Relaxed structures: Cd(0001) on WC-ended W2C(110) (ζ-Fe2N structure)

The metal film is strained to fit the substrate, and the learned potential PET-MAD placed it. DFT then relaxed the substrate's upper half and the film's two nearest planes, with the rest of the film rigid.

The substrate's slab alone (24 C and 48 W atoms), relaxed in r2SCAN+rVV10:
72
Lattice="0 5.1952 0 -15.3576 0 0 0 0 31.8075" pbc="T T F"
C -14.22 1.214 5.5
C -6.541 1.214 5.5
C -10.38 1.382 5.501
C -2.702 1.382 5.501
W -8.481 0.579 5.801
W -0.802 0.579 5.801
W -12.321 2.018 5.8
W -4.642 2.018 5.8
C -11.707 3.89 6.342
C -7.867 3.902 6.342
C -4.028 3.89 6.342
C -0.188 3.902 6.342
W -9.785 3.062 6.638
W -2.106 3.062 6.638
W -13.625 4.73 6.638
W -5.946 4.73 6.638
W -10.972 0.368 7.411
W -3.293 0.368 7.411
W -14.811 2.228 7.411
W -7.132 2.228 7.411
W -12.086 3.017 8.35
W -4.407 3.017 8.35
W -8.247 4.775 8.35
W -0.568 4.775 8.35
W -13.316 0.405 9.237
W -5.637 0.405 9.237
W -9.476 2.193 9.237
W -1.797 2.193 9.237
C -15.223 1.325 9.292
C -11.383 1.272 9.292
C -7.544 1.325 9.292
C -3.704 1.272 9.292
W -14.483 3.019 10.249
W -6.804 3.019 10.249
C -12.554 3.896 10.202
C -8.715 3.896 10.202
C -4.875 3.896 10.202
C -1.036 3.896 10.202
W -10.644 4.774 10.249
W -2.965 4.774 10.249
W -7.961 0.405 11.168
W -0.282 0.405 11.168
W -11.8 2.192 11.168
W -4.121 2.192 11.168
W -9.27 3.028 12.064
W -1.591 3.028 12.064
W -13.109 4.765 12.064
W -5.43 4.765 12.064
W -10.403 0.321 13.004
W -2.725 0.321 13.004
C -12.327 1.313 12.962
C -8.487 1.284 12.962
C -4.648 1.313 12.962
C -0.808 1.284 12.962
W -14.243 2.276 13.003
W -6.565 2.276 13.003
W -11.496 3.021 13.975
W -3.817 3.021 13.975
W -15.335 4.772 13.975
W -7.656 4.772 13.975
W -12.92 0.472 14.72
W -5.242 0.472 14.72
W -9.082 2.126 14.719
W -1.403 2.126 14.719
W -13.943 3.067 15.49
W -6.264 3.067 15.49
W -10.105 4.724 15.49
W -2.426 4.724 15.49
C -8.32 3.736 15.748
C -0.641 3.736 15.748
C -12.159 4.056 15.749
C -4.48 4.056 15.749

The strained film alone (40 Cd atoms), relaxed in r2SCAN+rVV10:
40
Lattice="0 5.1952 0 -15.3576 0 0 0 0 31.8075" pbc="T T F"
Cd -12.329 2.502 17.997
Cd -9.258 2.502 17.997
Cd -6.186 2.502 17.997
Cd -3.114 2.502 17.997
Cd -0.043 2.502 17.997
Cd -13.865 5.099 17.997
Cd -10.793 5.099 17.997
Cd -7.722 5.099 17.997
Cd -4.65 5.099 17.997
Cd -1.579 5.099 17.997
Cd -12.33 0.793 20.72
Cd -9.259 0.793 20.72
Cd -6.187 0.793 20.72
Cd -3.116 0.793 20.72
Cd -0.044 0.793 20.72
Cd -13.866 3.391 20.72
Cd -10.795 3.391 20.72
Cd -7.723 3.391 20.72
Cd -4.652 3.391 20.72
Cd -1.58 3.391 20.72
Cd -12.328 2.507 23.358
Cd -9.257 2.507 23.358
Cd -6.185 2.507 23.358
Cd -3.114 2.507 23.358
Cd -0.042 2.507 23.358
Cd -13.864 5.104 23.358
Cd -10.792 5.104 23.358
Cd -7.721 5.104 23.358
Cd -4.649 5.104 23.358
Cd -1.578 5.104 23.358
Cd -12.328 0.775 26.144
Cd -9.257 0.775 26.144
Cd -6.185 0.775 26.144
Cd -3.114 0.775 26.144
Cd -0.042 0.775 26.144
Cd -13.864 3.373 26.144
Cd -10.792 3.373 26.144
Cd -7.721 3.373 26.144
Cd -4.649 3.373 26.144
Cd -1.578 3.373 26.144
